Relaxed crystal structures

MgHf4N5 (I4/m), relaxed in PBEsol:
{"group": "I4/m", "cell": {"a": 7.081, "c": 4.46}, "sites": [["Mg", "2a", 0, 0, 0], ["Hf", "8h", 0.2014, 0.3963, 0], ["N", "2b", 0, 0, 0.5], ["N", "8h", 0.0964, 0.7021, 0]]}

LiHf4N5 (Immm), relaxed in r2SCAN:
{"group": "Immm", "cell": {"a": 3.191, "b": 4.437, "c": 16.035}, "sites": [["Li", "2a", 0, 0, 0], ["Hf", "4i", 0, 0, 0.1982], ["Hf", "4i", 0, 0, 0.4061], ["N", "2d", 0.5, 0, 0.5], ["N", "4j", 0.5, 0, 0.1074], ["N", "4j", 0.5, 0, 0.3017]]}
